Relaxed crystal structures

SrNiSn3 (I4mm), relaxed in PBE:
{"group": "I4mm", "cell": {"a": 4.79, "c": 10.993}, "sites": [["Sr", "2a", 0, 0, 0], ["Ni", "2a", 0, 0, 0.34], ["Sn", "2a", 0, 0, 0.568], ["Sn", "4b", 0, 0.5, 0.2492]]}

Sr2Ni3 (P-3m1), relaxed in PBE:
{"group": "P-3m1", "cell": {"a": 4.116, "c": 8.678}, "sites": [["Sr", "2d", "1/3", "2/3", 0.279], ["Ni", "1a", 0, 0, 0], ["Ni", "2d", "1/3", "2/3", 0.96]]}

SrNi2Ge2 (I4/mmm), relaxed in PBE:
{"group": "I4/mmm", "cell": {"a": 4.199, "c": 10.347}, "sites": [["Sr", "2a", 0, 0, 0], ["Ni", "4d", 0, 0.5, 0.25], ["Ge", "4e", 0, 0, 0.3586]]}

SrNiSn2 (Cmcm), relaxed in PBE:
{"group": "Cmcm", "cell": {"a": 4.647, "b": 18.751, "c": 4.585}, "sites": [["Sr", "4c", 0, 0.1094, 0.25], ["Ni", "4c", 0, 0.3177, 0.25], ["Sn", "4c", 0, 0.4527, 0.25], ["Sn", "4c", 0, 0.7486, 0.25]]}

Ba2NiSn3 (Pmmn), relaxed in PBE:
{"group": "Pmmn", "origin": 2, "cell": {"a": 5.023, "b": 4.727, "c": 15.743}, "sites": [["Sn", "2b", 0.25, 0.75, 0.0034], ["Ni", "2a", 0.25, 0.25, 0.0726], ["Sn", "2a", 0.25, 0.25, 0.2352], ["Ba", "2a", 0.25, 0.25, 0.8319], ["Sn", "2b", 0.25, 0.75, 0.351], ["Ba", "2b", 0.25, 0.75, 0.5922]]}

Cs2Ni3Sn5 (R-3m), relaxed in PBE:
{"group": "R-3m", "cell": {"a": 5.275, "c": 44.665}, "sites": [["Sn", "3a", 0, 0, 0], ["Ni", "9e", 0.5, 0, 0], ["Sn", "6c", 0, 0, 0.2836], ["Sn", "6c", 0, 0, 0.3831], ["Cs", "6c", 0, 0, 0.107]]}

CsNi3Sn5 (P6/mmm), relaxed in PBE:
{"group": "P6/mmm", "cell": {"a": 5.217, "c": 10.32}, "sites": [["Cs", "1b", 0, 0, 0.5], ["Sn", "1a", 0, 0, 0], ["Ni", "3f", 0.5, 0, 0], ["Sn", "4h", "1/3", "2/3", 0.218]]}

RbNi3Sn5 (P6/mmm), relaxed in PBE:
{"group": "P6/mmm", "cell": {"a": 5.218, "c": 9.905}, "sites": [["Rb", "1b", 0, 0, 0.5], ["Sn", "1a", 0, 0, 0], ["Ni", "3f", 0.5, 0, 0], ["Sn", "4h", "1/3", "2/3", 0.2275]]}

RbNi4Sn5 (P-6m2), relaxed in PBE:
{"group": "P-6m2", "cell": {"a": 3.978, "c": 16.249}, "sites": [["Rb", "1b", 0, 0, 0.5], ["Ni", "2g", 0, 0, 0.0788], ["Ni", "2g", 0, 0, 0.2376], ["Sn", "1c", "1/3", "2/3", 0], ["Sn", "2i", "2/3", "1/3", 0.1595], ["Sn", "2h", "1/3", "2/3", 0.3162]]}

CsNi2Sn6 (P4/mbm), relaxed in PBE:
{"group": "P4/mbm", "cell": {"a": 6.321, "c": 12.569}, "sites": [["Cs", "2b", 0, 0, 0.5], ["Ni", "4e", 0, 0, 0.1064], ["Sn", "4g", 0.1623, 0.6623, 0], ["Sn", "8k", 0.2667, 0.7667, 0.2381]]}
